Relaxed structures: C2/m TiO(001) on P2/c Lu2WO6(100)

3 cells of TiO(001) on 1 of Lu2WO6(100), with [1-10] along [010]; the film is strained by +2.5% and −1.9% in the plane and −0.6% along its normal. The learned potential PET-MAD placed the film on the substrate, for up to three pairs of terminations. DFT then relaxed up to 6 Å on each side of the interface, with the rest of the substrate held and the rest of the film rigid, and the same atoms of each slab alone.

The interface (24 Lu, 117 O, 45 Ti and 12 W atoms), relaxed in r2SCAN+rVV10:
198
Lattice="5.2086 0 0 0 11.1055 0 0 0 51.84" pbc="T T F"
O 4.794 1.45 6.774
O 4.37 4.449 7.019
Lu 0.748 3.287 7.136
O 1.747 5.357 7.6
O 2.905 10.811 7.595
W 3.883 1.038 8.257
O 2.578 2.432 8.329
O 2.698 7.945 8.547
W 1.388 6.66 8.775
O 0.241 8.171 8.832
Lu 3.655 4.357 8.927
O 5.128 2.796 9.037
Lu 1.645 9.888 9.109
O 0.024 0.209 9.244
O 5.152 5.829 9.663
O 2.737 0.485 10.091
O 2.481 6.039 10.16
Lu 1.265 2.019 10.545
Lu 4.029 7.631 10.499
O 2.819 3.528 10.979
O 2.414 9.063 10.972
O 5.097 9.324 11.541
O 0.186 3.718 11.691
O 5.027 1.335 12.041
Lu 1.634 5.259 12.043
Lu 3.556 10.86 11.969
O 0.186 6.939 12.083
O 2.504 1.693 12.645
W 3.932 3.013 12.571
O 2.705 7.246 12.645
W 1.277 8.565 12.571
O 3.386 4.669 13.219
O 1.823 10.222 13.219
O 0.727 5.125 14.055
O 4.481 10.677 14.055
Lu 0.957 1.065 14.162
Lu 4.252 6.618 14.162
O 4.481 2.559 14.27
O 0.727 8.112 14.27
O 1.823 3.015 15.106
O 3.386 8.568 15.106
O 2.504 0.438 15.681
O 2.705 5.991 15.681
W 1.277 4.671 15.754
W 3.932 10.224 15.754
O 5.023 0.779 16.248
O 0.185 6.331 16.248
Lu 3.568 2.396 16.307
Lu 1.641 7.948 16.307
O 5.043 3.934 16.695
O 0.165 9.486 16.695
O 2.411 4.149 17.333
O 2.797 9.702 17.333
Lu 1.242 0.105 17.764
Lu 3.966 5.658 17.764
O 2.797 1.613 18.194
O 2.411 7.166 18.194
O 0.165 1.829 18.833
O 5.043 7.382 18.833
Lu 1.641 3.367 19.221
Lu 3.568 8.92 19.221
O 0.185 4.984 19.279
O 5.023 10.537 19.279
W 3.932 1.091 19.774
O 2.705 5.325 19.847
W 1.277 6.644 19.774
O 2.504 10.878 19.847
O 3.386 2.748 20.422
O 1.823 8.301 20.422
O 0.727 3.204 21.258
O 4.481 8.757 21.258
Lu 4.252 4.697 21.365
Lu 0.957 10.25 21.365
O 4.481 0.638 21.473
O 0.727 6.191 21.473
O 1.823 1.094 22.308
O 3.386 6.647 22.308
W 1.286 2.749 22.933
O 2.671 4.125 22.853
W 3.97 8.288 22.969
O 2.525 9.605 22.962
O 0.142 4.389 23.443
O 5.083 9.972 23.426
Lu 3.575 0.449 23.54
Lu 1.628 6.034 23.504
O 5.162 1.902 24.016
O 0.176 7.575 23.989
O 2.501 2.247 24.414
O 2.843 7.715 24.584
Lu 3.843 3.833 24.88
Lu 1.351 9.278 24.912
O 2.301 5.261 25.437
O 2.643 10.943 25.488
Lu 1.202 1.382 25.962
O 5.162 10.585 26.085
O 5.038 5.563 26.24
O 5.09 3.029 26.337
Lu 3.398 6.857 26.529
O 2.417 3.099 26.891
O 2.393 8.811 26.964
W 1.154 4.534 27.052
W 3.812 9.959 27.182
O 4.86 8.358 27.417
O 0.669 1.231 27.972
O 2.381 5.656 28.006
Lu 4.11 2.361 28.117
O 3.274 0.319 28.438
O 5.174 4.187 28.665
Ti 5.016 8.546 29.386
Ti 1.603 0.957 29.578
O 2.555 2.926 29.616
O 4.275 6.708 29.609
O 0.857 10.24 29.638
Ti 3.441 4.899 29.678
Ti 4.232 11.01 30.306
O 5.11 1.811 30.42
Ti 0.757 3.737 30.508
Ti 2.545 7.339 30.513
O 1.682 5.533 30.585
O 3.447 9.166 30.551
Ti 3.453 2.511 31.428
Ti 0.005 6.293 31.44
Ti 1.717 9.857 31.422
O 5.153 10.668 32.208
Ti 1.011 1.324 32.338
O 1.737 3.25 32.31
Ti 2.792 5.036 32.346
O 3.459 6.989 32.341
Ti 4.497 8.755 32.41
Ti 3.439 0.309 33.189
O 4.443 2.089 33.237
Ti 5.198 4.005 33.184
O 0.998 5.805 33.248
Ti 1.717 7.722 33.214
O 2.705 9.511 33.256
O 1.765 0.993 34.161
O 3.524 4.705 34.171
O 0.044 8.42 34.188
O 0.889 3.604 35.087
O 2.625 7.306 35.087
O 4.362 11.008 35.087
Ti 0.096 1.735 35.152
Ti 1.832 5.437 35.152
Ti 3.568 9.139 35.152
Ti 2.559 0.629 35.947
Ti 4.295 4.331 35.947
Ti 0.823 8.032 35.947
O 3.563 2.454 36.059
O 0.091 6.156 36.059
O 1.827 9.857 36.059
Ti 1.833 3.197 36.926
Ti 3.569 6.899 36.926
Ti 0.097 10.601 36.926
O 3.576 0.244 37.792
O 0.103 3.946 37.792
O 1.84 7.648 37.792
Ti 4.581 2.07 37.899
Ti 1.109 5.772 37.899
Ti 2.845 9.474 37.899
Ti 1.837 0.956 38.702
Ti 3.573 4.658 38.702
Ti 0.101 8.359 38.702
O 2.783 2.788 38.765
O 4.519 6.49 38.765
O 1.046 10.192 38.765
O 0.155 1.692 39.687
O 1.891 5.394 39.687
O 3.628 9.096 39.687
O 2.701 0.598 40.601
Ti 3.663 2.407 40.633
O 4.437 4.299 40.601
Ti 0.191 6.109 40.633
O 0.965 8.001 40.601
Ti 1.927 9.81 40.633
Ti 0.92 1.365 41.476
O 1.929 3.155 41.549
Ti 2.656 5.067 41.476
O 3.665 6.857 41.549
Ti 4.393 8.768 41.476
O 0.192 10.559 41.549
Ti 3.671 0.181 42.425
Ti 0.199 3.883 42.425
Ti 1.935 7.585 42.425
O 1.907 0.934 43.325
O 3.643 4.636 43.325
O 0.17 8.338 43.325
Ti 2.94 2.709 43.496
Ti 4.676 6.41 43.496
Ti 1.204 10.112 43.496
O 1.187 3.472 44.199
O 2.923 7.174 44.199
O 4.659 10.876 44.199
Ti 0.162 1.701 44.273
Ti 1.898 5.403 44.273
Ti 3.634 9.105 44.273
O 3.841 2.359 45.029
O 0.369 6.061 45.029
O 2.105 9.763 45.029

The slab of P2/c Lu2WO6(100) alone (24 Lu, 72 O and 12 W atoms), relaxed in r2SCAN+rVV10:
108
Lattice="5.2086 0 0 0 11.1055 0 0 0 35.84" pbc="T T F"
O 4.794 1.45 6.926
O 4.37 4.449 7.172
Lu 0.748 3.287 7.289
O 2.905 10.811 7.748
O 1.747 5.357 7.753
W 3.883 1.038 8.41
O 2.578 2.432 8.482
O 2.698 7.945 8.7
W 1.388 6.66 8.928
O 0.241 8.171 8.986
Lu 3.655 4.357 9.08
O 5.128 2.796 9.19
Lu 1.645 9.888 9.262
O 0.024 0.209 9.397
O 5.152 5.829 9.816
O 2.737 0.485 10.244
O 2.481 6.039 10.313
Lu 1.265 2.019 10.698
Lu 4.029 7.631 10.652
O 2.819 3.528 11.132
O 2.414 9.063 11.125
O 5.097 9.324 11.694
O 0.186 3.718 11.844
Lu 3.556 10.86 12.122
O 5.027 1.335 12.194
Lu 1.634 5.259 12.197
O 0.186 6.939 12.236
W 3.932 3.013 12.724
W 1.277 8.565 12.724
O 2.504 1.693 12.798
O 2.705 7.246 12.798
O 3.386 4.669 13.372
O 1.823 10.222 13.372
O 0.727 5.125 14.208
O 4.481 10.677 14.208
Lu 0.957 1.065 14.316
Lu 4.252 6.618 14.316
O 4.481 2.559 14.423
O 0.727 8.112 14.423
O 1.823 3.015 15.259
O 3.386 8.568 15.259
O 2.504 0.438 15.834
O 2.705 5.991 15.834
W 1.277 4.671 15.907
W 3.932 10.224 15.907
O 5.023 0.779 16.401
O 0.185 6.331 16.401
Lu 3.568 2.396 16.46
Lu 1.641 7.948 16.46
O 5.043 3.934 16.848
O 0.165 9.486 16.848
O 2.411 4.149 17.486
O 2.797 9.702 17.486
Lu 1.242 0.105 17.917
Lu 3.966 5.658 17.917
O 2.797 1.613 18.347
O 2.411 7.166 18.347
O 0.165 1.829 18.986
O 5.043 7.382 18.986
Lu 1.641 3.367 19.374
O 0.185 4.984 19.433
Lu 3.568 8.92 19.374
O 5.023 10.537 19.433
W 3.932 1.091 19.927
W 1.277 6.644 19.927
O 2.705 5.325 20
O 2.504 10.878 20
O 3.386 2.748 20.575
O 1.823 8.301 20.575
O 0.727 3.204 21.411
O 4.481 8.757 21.411
Lu 4.252 4.697 21.518
Lu 0.957 10.25 21.518
O 4.481 0.638 21.626
O 0.727 6.191 21.626
O 1.823 1.094 22.461
O 3.386 6.647 22.461
O 2.689 4.093 23.033
O 2.489 9.607 23.028
W 1.272 2.754 23.121
W 3.91 8.303 23.095
Lu 3.571 0.503 23.612
O 0.171 4.436 23.628
O 5.007 9.94 23.584
Lu 1.638 6.012 23.69
O 4.996 2.05 23.978
O 0.102 7.544 24.122
O 2.393 2.229 24.686
O 2.754 7.787 24.686
Lu 3.936 3.755 25.124
Lu 1.158 9.229 25.149
O 2.729 10.811 25.475
O 2.439 5.27 25.56
O 0.066 11.03 25.999
O 5.128 5.537 26.415
Lu 3.529 6.976 26.525
O 0.106 2.968 26.583
Lu 1.554 1.401 26.699
O 4.936 8.671 26.747
W 3.81 10.208 26.864
O 2.494 8.932 27.106
O 2.645 3.307 27.294
W 1.319 4.71 27.351
O 3.419 0.437 28.004
O 2.284 6.05 28.029
Lu 4.455 2.492 28.477
O 0.788 1.304 28.567
O 0.433 4.268 28.844

The strained slab of C2/m TiO(001) alone (45 O and 45 Ti atoms), relaxed in r2SCAN+rVV10:
90
Lattice="5.2086 0 0 0 11.1055 0 0 0 28.8" pbc="T T F"
O 2.393 2.963 6.668
O 4.13 6.665 6.668
O 0.657 10.367 6.668
Ti 1.596 1.08 6.855
Ti 3.332 4.782 6.855
Ti 5.068 8.484 6.855
O 5.099 1.817 7.633
O 1.627 5.519 7.633
O 3.363 9.221 7.633
Ti 0.747 3.675 7.652
Ti 2.483 7.377 7.652
Ti 4.219 11.078 7.651
Ti 3.379 2.535 8.518
Ti 5.115 6.237 8.518
Ti 1.643 9.939 8.518
Ti 0.992 1.341 9.445
Ti 2.728 5.043 9.445
Ti 4.465 8.745 9.445
O 1.645 3.286 9.482
O 3.381 6.988 9.482
O 5.117 10.69 9.481
O 4.399 2.115 10.342
O 0.927 5.817 10.342
O 2.663 9.518 10.342
Ti 3.369 0.337 10.352
Ti 5.105 4.038 10.352
Ti 1.633 7.74 10.352
O 1.705 1.029 11.303
O 3.442 4.732 11.303
O 5.177 8.432 11.303
O 0.83 3.626 12.214
O 2.566 7.328 12.214
O 4.302 11.03 12.214
Ti 0.037 1.758 12.279
Ti 1.773 5.459 12.279
Ti 3.509 9.161 12.279
Ti 2.5 0.651 13.074
Ti 4.236 4.353 13.074
Ti 0.763 8.055 13.074
O 3.504 2.476 13.186
O 0.032 6.178 13.186
O 1.768 9.88 13.186
Ti 1.774 3.219 14.053
Ti 3.51 6.921 14.053
Ti 0.038 10.623 14.053
O 3.517 0.266 14.919
O 0.044 3.968 14.919
O 1.781 7.67 14.919
Ti 4.522 2.092 15.025
Ti 1.05 5.794 15.025
Ti 2.786 9.496 15.025
Ti 1.778 0.978 15.828
Ti 3.514 4.68 15.828
Ti 0.042 8.381 15.828
O 2.724 2.81 15.891
O 4.46 6.512 15.891
O 0.987 10.214 15.891
O 0.096 1.714 16.814
O 1.832 5.416 16.814
O 3.568 9.118 16.814
O 2.642 0.62 17.728
O 4.378 4.321 17.728
O 0.906 8.023 17.728
Ti 3.604 2.429 17.759
Ti 0.132 6.131 17.759
Ti 1.868 9.832 17.759
Ti 0.861 1.387 18.602
Ti 2.597 5.089 18.602
Ti 4.334 8.791 18.602
O 1.869 3.177 18.676
O 3.606 6.879 18.676
O 0.133 10.581 18.676
Ti 3.612 0.203 19.552
Ti 0.14 3.905 19.552
Ti 1.876 7.607 19.552
O 1.847 0.956 20.451
O 3.584 4.658 20.451
O 0.111 8.36 20.451
Ti 2.881 2.731 20.622
Ti 4.617 6.433 20.622
Ti 1.145 10.134 20.622
O 1.128 3.494 21.325
O 2.864 7.196 21.325
O 4.6 10.898 21.325
Ti 0.103 1.723 21.4
Ti 1.839 5.425 21.4
Ti 3.575 9.127 21.4
O 3.782 2.381 22.155
O 0.31 6.083 22.155
O 2.046 9.785 22.155

The interface (24 Lu, 117 O, 45 Ti and 12 W atoms), relaxed in r2SCAN+rVV10:
198
Lattice="5.2086 0 0 0 11.1055 0 0 0 51.84" pbc="T T F"
O 4.827 1.663 6.688
O 0.632 6.899 6.655
Lu 1.063 3.224 7.271
O 3.104 10.812 7.481
O 2.074 5.017 7.704
W 4.008 1.035 8.189
O 2.671 2.423 8.25
W 1.251 6.793 8.244
O 2.708 7.952 8.334
O 5.172 2.927 8.958
O 0.293 8.325 8.986
Lu 1.792 9.831 9.014
O 0.232 0.312 9.091
Lu 3.547 4.454 9.197
O 5.096 5.864 9.233
O 2.907 0.546 9.969
O 2.461 6.074 10.105
Lu 4.005 7.578 10.385
Lu 1.265 1.981 10.521
O 2.772 3.5 10.934
O 2.453 9.113 10.912
O 5.092 9.329 11.541
O 0.137 3.743 11.565
Lu 1.642 5.328 11.924
Lu 3.568 10.828 11.934
O 5.039 1.336 11.985
O 0.17 6.928 11.998
W 3.932 3.013 12.51
W 1.277 8.565 12.51
O 2.504 1.693 12.583
O 2.705 7.246 12.583
O 3.386 4.669 13.158
O 1.823 10.222 13.158
O 0.727 5.125 13.994
O 4.481 10.677 13.994
Lu 0.957 1.065 14.101
Lu 4.252 6.618 14.101
O 4.481 2.559 14.209
O 0.727 8.112 14.209
O 1.823 3.015 15.045
O 3.386 8.568 15.045
O 2.504 0.438 15.619
O 2.705 5.991 15.619
W 1.277 4.671 15.693
W 3.932 10.224 15.693
O 5.023 0.779 16.187
Lu 3.568 2.396 16.246
O 0.185 6.331 16.187
Lu 1.641 7.948 16.246
O 5.043 3.934 16.634
O 0.165 9.486 16.634
O 2.411 4.149 17.272
O 2.797 9.702 17.272
Lu 1.242 0.105 17.703
Lu 3.966 5.658 17.703
O 2.797 1.613 18.133
O 2.411 7.166 18.133
O 0.165 1.829 18.772
O 5.043 7.382 18.772
Lu 1.641 3.367 19.16
O 0.185 4.984 19.218
Lu 3.568 8.92 19.16
O 5.023 10.537 19.218
W 3.932 1.091 19.713
W 1.277 6.644 19.713
O 2.705 5.325 19.786
O 2.504 10.878 19.786
O 3.386 2.748 20.361
O 1.823 8.301 20.361
O 0.727 3.204 21.197
O 4.481 8.757 21.197
Lu 4.252 4.697 21.304
Lu 0.957 10.25 21.304
O 4.481 0.638 21.412
O 0.727 6.191 21.412
O 1.823 1.094 22.247
O 3.386 6.647 22.247
O 2.688 4.108 22.81
O 2.498 9.612 22.827
W 1.29 2.752 22.866
W 3.919 8.296 22.884
Lu 3.558 0.447 23.442
O 0.16 4.407 23.414
O 5.027 9.975 23.448
Lu 1.649 6.022 23.462
O 0.118 7.514 23.876
O 5.188 1.926 23.971
O 2.552 2.216 24.358
O 2.755 7.76 24.483
Lu 3.886 3.777 24.848
Lu 1.193 9.15 24.911
O 2.511 10.825 25.328
O 2.492 5.343 25.388
Lu 1.369 1.527 25.975
O 4.71 8.954 26.289
O 0.07 3.2 26.353
Lu 3.476 7.032 26.404
O 0.102 5.911 26.461
O 4.76 0.577 26.596
O 2.584 3.225 26.825
O 2.253 8.817 27.008
W 3.525 10.226 27.015
W 1.296 4.711 27.102
O 2.408 0.764 27.767
Lu 4.084 2.293 27.942
O 2.673 5.722 28.013
O 0.173 4.052 28.694
O 4.082 10.221 28.736
O 2.821 2.955 29.626
O 4.566 6.763 29.626
Ti 1.946 0.926 29.691
Ti 3.726 4.939 29.652
Ti 0.158 8.575 29.782
O 1.157 10.269 29.815
O 0.299 1.777 30.538
Ti 0.996 3.734 30.534
Ti 2.852 7.34 30.627
Ti 4.508 11.023 30.563
O 2.015 5.498 30.67
O 3.742 9.135 30.849
Ti 3.759 2.479 31.45
Ti 0.308 6.256 31.498
Ti 2.027 9.88 31.612
O 2.042 3.254 32.332
Ti 3.146 4.99 32.437
O 0.27 10.679 32.423
Ti 1.359 1.322 32.474
O 3.758 6.956 32.452
Ti 4.861 8.711 32.518
Ti 3.767 0.317 33.341
O 4.771 2.087 33.331
Ti 0.307 3.989 33.282
O 1.334 5.769 33.337
Ti 2.033 7.678 33.366
O 3.046 9.479 33.402
O 2.099 1.008 34.292
O 3.845 4.677 34.281
O 0.365 8.379 34.321
O 1.217 3.585 35.214
O 2.953 7.287 35.214
O 4.689 10.988 35.214
Ti 0.423 1.716 35.279
Ti 2.16 5.418 35.279
Ti 3.896 9.12 35.279
Ti 2.886 0.609 36.074
Ti 4.623 4.311 36.074
Ti 1.15 8.013 36.074
O 3.891 2.435 36.186
O 0.418 6.136 36.186
O 2.154 9.838 36.186
Ti 2.161 3.178 37.053
Ti 3.897 6.879 37.053
Ti 0.425 10.581 37.053
O 3.904 0.225 37.919
O 0.431 3.927 37.919
O 2.167 7.629 37.919
Ti 4.909 2.051 38.026
Ti 1.436 5.753 38.026
Ti 3.172 9.454 38.026
Ti 2.164 0.936 38.829
Ti 3.901 4.638 38.829
Ti 0.428 8.34 38.829
O 3.11 2.769 38.892
O 4.846 6.471 38.892
O 1.374 10.173 38.892
O 0.483 1.673 39.814
O 2.219 5.375 39.814
O 3.955 9.077 39.814
O 3.029 0.578 40.728
O 4.765 4.28 40.728
O 1.292 7.982 40.728
Ti 3.991 2.387 40.76
Ti 0.518 6.089 40.76
Ti 2.255 9.791 40.76
Ti 1.248 1.346 41.603
Ti 2.984 5.047 41.603
Ti 4.72 8.749 41.603
O 2.256 3.136 41.676
O 3.992 6.838 41.676
O 0.52 10.54 41.676
Ti 3.999 0.162 42.552
Ti 0.526 3.863 42.552
Ti 2.263 7.565 42.552
O 2.234 0.915 43.452
O 3.97 4.617 43.452
O 0.498 8.319 43.452
Ti 3.268 2.689 43.623
Ti 5.004 6.391 43.623
Ti 1.532 10.093 43.623
O 1.514 3.453 44.325
O 3.251 7.155 44.325
O 4.987 10.856 44.325
Ti 0.489 1.682 44.4
Ti 2.226 5.383 44.4
Ti 3.962 9.085 44.4
O 4.169 2.34 45.156
O 0.697 6.042 45.156
O 2.433 9.744 45.156

The slab of P2/c Lu2WO6(100) alone (24 Lu, 72 O and 12 W atoms), relaxed in r2SCAN+rVV10:
108
Lattice="5.2086 0 0 0 11.1055 0 0 0 35.84" pbc="T T F"
O 4.827 1.663 6.931
O 0.632 6.899 6.898
Lu 1.063 3.224 7.514
O 3.104 10.812 7.724
O 2.074 5.017 7.948
W 4.008 1.035 8.433
O 2.671 2.423 8.493
W 1.251 6.793 8.488
O 2.708 7.952 8.578
O 5.172 2.927 9.201
O 0.293 8.325 9.229
O 0.232 0.312 9.335
Lu 1.792 9.831 9.258
Lu 3.547 4.454 9.441
O 5.096 5.864 9.477
O 2.907 0.546 10.213
O 2.461 6.074 10.349
Lu 4.005 7.578 10.629
Lu 1.265 1.981 10.764
O 2.772 3.5 11.177
O 2.453 9.113 11.156
O 0.137 3.743 11.809
O 5.092 9.329 11.784
O 5.039 1.336 12.229
Lu 1.642 5.328 12.168
O 0.17 6.928 12.241
Lu 3.568 10.828 12.178
O 2.504 1.693 12.827
W 3.932 3.013 12.754
O 2.705 7.246 12.827
W 1.277 8.565 12.754
O 3.386 4.669 13.402
O 1.823 10.222 13.402
O 0.727 5.125 14.238
O 4.481 10.677 14.238
Lu 0.957 1.065 14.345
Lu 4.252 6.618 14.345
O 4.481 2.559 14.453
O 0.727 8.112 14.453
O 1.823 3.015 15.288
O 3.386 8.568 15.288
O 2.504 0.438 15.863
W 1.277 4.671 15.936
O 2.705 5.991 15.863
W 3.932 10.224 15.936
O 5.023 0.779 16.431
O 0.185 6.331 16.431
Lu 3.568 2.396 16.489
Lu 1.641 7.948 16.489
O 5.043 3.934 16.878
O 0.165 9.486 16.878
O 2.411 4.149 17.516
O 2.797 9.702 17.516
Lu 1.242 0.105 17.946
Lu 3.966 5.658 17.946
O 2.797 1.613 18.377
O 2.411 7.166 18.377
O 0.165 1.829 19.015
O 5.043 7.382 19.015
Lu 1.641 3.367 19.403
Lu 3.568 8.92 19.403
O 0.185 4.984 19.462
O 5.023 10.537 19.462
W 3.932 1.091 19.956
O 2.705 5.325 20.03
W 1.277 6.644 19.956
O 2.504 10.878 20.03
O 3.386 2.748 20.604
O 1.823 8.301 20.604
O 0.727 3.204 21.44
O 4.481 8.757 21.44
Lu 4.252 4.697 21.548
Lu 0.957 10.25 21.548
O 4.481 0.638 21.655
O 0.727 6.191 21.655
O 1.823 1.094 22.491
O 3.386 6.647 22.491
W 1.288 2.747 23.12
O 2.69 4.106 23.09
W 3.919 8.29 23.116
O 2.508 9.608 23.072
O 5.047 9.912 23.487
O 0.165 4.481 23.666
Lu 3.651 0.454 23.763
Lu 1.635 6.024 23.753
O 4.992 2.116 23.954
O 0.115 7.544 24.123
O 2.421 2.216 24.724
O 2.791 7.819 24.81
Lu 1.168 9.316 25.021
Lu 3.908 3.818 25.137
O 5.14 0.057 25.618
O 2.716 10.718 25.626
O 2.363 5.281 25.655
Lu 1.471 1.315 26.46
O 0.047 2.916 26.578
O 5.048 5.566 26.562
O 5.117 8.834 26.65
Lu 3.599 7.195 26.686
W 4.043 10.47 27.088
O 2.607 3.349 27.337
W 1.304 4.769 27.413
O 2.998 9.123 27.722
O 2.938 0.775 27.866
O 0.088 0.403 28.097
O 2.211 6.12 28.113
Lu 4.269 2.41 28.297
O 0.441 4.075 28.855

The interface (24 Lu, 117 O, 45 Ti and 12 W atoms), relaxed in r2SCAN+rVV10:
198
Lattice="5.2086 0 0 0 11.1055 0 0 0 51.84" pbc="T T F"
O 4.794 1.45 6.677
O 4.37 4.449 6.923
Lu 0.748 3.287 7.04
O 1.747 5.357 7.504
O 2.905 10.811 7.499
W 3.883 1.038 8.161
O 2.578 2.432 8.233
O 2.698 7.945 8.451
W 1.388 6.66 8.679
O 0.241 8.171 8.736
Lu 3.655 4.357 8.831
O 5.128 2.796 8.941
Lu 1.645 9.888 9.012
O 0.024 0.209 9.147
O 5.152 5.829 9.567
O 2.737 0.485 9.995
O 2.481 6.039 10.064
Lu 1.265 2.019 10.449
Lu 4.029 7.631 10.403
O 2.819 3.528 10.883
O 2.414 9.063 10.876
O 5.097 9.324 11.445
O 0.186 3.718 11.595
O 5.027 1.335 11.945
Lu 1.634 5.259 11.947
Lu 3.556 10.86 11.873
O 0.186 6.939 11.986
O 2.504 1.693 12.548
W 3.932 3.013 12.475
O 2.705 7.246 12.548
W 1.277 8.565 12.475
O 3.386 4.669 13.123
O 1.823 10.222 13.123
O 0.727 5.125 13.959
O 4.481 10.677 13.959
Lu 0.957 1.065 14.066
Lu 4.252 6.618 14.066
O 4.481 2.559 14.174
O 0.727 8.112 14.174
O 1.823 3.015 15.01
O 3.386 8.568 15.01
O 2.504 0.438 15.585
O 2.705 5.991 15.585
W 1.277 4.671 15.658
W 3.932 10.224 15.658
O 5.023 0.779 16.152
Lu 3.568 2.396 16.211
O 0.185 6.331 16.152
Lu 1.641 7.948 16.211
O 5.043 3.934 16.599
O 0.165 9.486 16.599
O 2.411 4.149 17.237
O 2.797 9.702 17.237
Lu 1.242 0.105 17.668
Lu 3.966 5.658 17.668
O 2.797 1.613 18.098
O 2.411 7.166 18.098
O 0.165 1.829 18.736
O 5.043 7.382 18.736
Lu 1.641 3.367 19.125
Lu 3.568 8.92 19.125
O 0.185 4.984 19.183
O 5.023 10.537 19.183
W 3.932 1.091 19.678
W 1.277 6.644 19.678
O 2.705 5.325 19.751
O 2.504 10.878 19.751
O 3.386 2.748 20.326
O 1.823 8.301 20.326
O 0.727 3.204 21.162
O 4.481 8.757 21.162
Lu 4.252 4.697 21.269
Lu 0.957 10.25 21.269
O 4.481 0.638 21.377
O 0.727 6.191 21.377
O 1.823 1.094 22.212
O 3.386 6.647 22.212
W 1.323 2.754 22.836
O 2.717 4.032 22.759
W 3.891 8.307 22.826
O 2.506 9.669 22.802
O 0.191 4.376 23.328
O 5.063 10.006 23.33
Lu 3.607 0.502 23.371
Lu 1.619 5.991 23.499
O 5.163 1.945 23.87
O 0.061 7.563 23.875
O 2.559 2.163 24.453
O 2.692 7.815 24.462
Lu 1.227 9.339 24.782
Lu 4.147 3.636 24.918
O 2.802 5.266 25.136
O 3.053 10.547 25.417
O 0.402 5.674 25.708
Lu 3.957 6.934 25.913
O 4.951 8.748 26.276
O 0.706 10.971 26.288
Lu 1.867 1.649 26.447
O 0.444 3.232 26.428
W 1.627 4.971 26.939
W 4.22 10.442 26.855
O 2.953 3.616 26.975
O 3.871 1.144 27.197
O 2.582 6.404 27.464
Lu 4.583 2.889 28.384
O 0.495 4.961 28.395
O 3.658 9.73 28.396
O 1.479 1.892 28.516
O 3.267 4.267 29.632
O 1.358 8.269 29.664
O 4.631 1.118 29.766
Ti 2.96 8.966 30.157
Ti 1.274 1.495 30.253
Ti 4.728 5.311 30.285
O 3.891 7.145 30.368
O 0.407 3.386 30.503
O 2.094 10.829 30.477
Ti 3.855 0.458 31.242
Ti 2.204 4.192 31.171
Ti 0.415 7.896 31.152
O 1.137 5.957 31.34
O 2.779 2.228 31.434
O 4.568 9.656 31.359
Ti 2.869 6.674 32.207
Ti 4.586 3.022 32.264
Ti 1.112 10.36 32.259
O 1.15 3.743 33.047
O 4.621 7.435 33.03
O 2.863 0.025 33.072
Ti 0.036 5.484 33.146
Ti 1.778 1.793 33.22
Ti 3.507 9.171 33.157
Ti 4.59 0.771 34.003
Ti 2.862 4.483 33.999
O 1.837 6.258 34.03
Ti 1.119 8.168 34.007
O 0.095 9.948 34.047
O 3.58 2.556 34.058
O 1.05 1.462 34.972
O 4.522 5.164 34.972
O 2.786 8.865 34.972
O 3.678 0.365 35.897
O 1.942 4.067 35.897
O 0.206 7.769 35.897
Ti 2.735 2.199 35.962
Ti 0.999 5.9 35.962
Ti 4.471 9.602 35.962
Ti 0.272 1.092 36.757
Ti 3.745 4.794 36.757
Ti 2.009 8.496 36.757
O 4.477 2.917 36.869
O 2.741 6.619 36.869
O 1.004 10.321 36.869
Ti 0.998 3.66 37.736
Ti 4.47 7.362 37.736
Ti 2.734 11.064 37.736
O 4.464 0.707 38.602
O 2.728 4.409 38.602
O 0.991 8.111 38.602
Ti 3.459 2.533 38.709
Ti 1.723 6.235 38.709
Ti 5.195 9.937 38.709
Ti 0.994 1.419 39.512
Ti 4.467 5.121 39.512
Ti 2.73 8.822 39.512
O 0.049 3.251 39.575
O 3.521 6.953 39.575
O 1.785 10.655 39.575
O 2.675 2.154 40.492
O 0.939 5.856 40.492
O 4.412 9.558 40.492
O 0.117 1.053 41.404
Ti 4.372 2.865 41.425
O 3.59 4.755 41.404
Ti 2.636 6.567 41.425
O 1.853 8.457 41.404
Ti 0.9 10.269 41.425
Ti 1.879 1.814 42.315
O 0.933 3.63 42.295
Ti 0.143 5.516 42.315
O 4.406 7.332 42.295
Ti 3.615 9.218 42.315
O 2.669 11.034 42.295
Ti 4.404 0.671 43.291
Ti 2.668 4.373 43.291
Ti 0.931 8.075 43.291
Ti 0.074 3.26 44.112
Ti 3.547 6.962 44.112
Ti 1.811 10.663 44.112
O 0.903 1.391 44.197
O 4.375 5.093 44.197
O 2.639 8.795 44.197
Ti 2.582 2.135 44.941
Ti 0.846 5.837 44.941
Ti 4.318 9.539 44.941
O 3.449 0.279 45.139
O 1.713 3.98 45.139
O 5.186 7.682 45.139
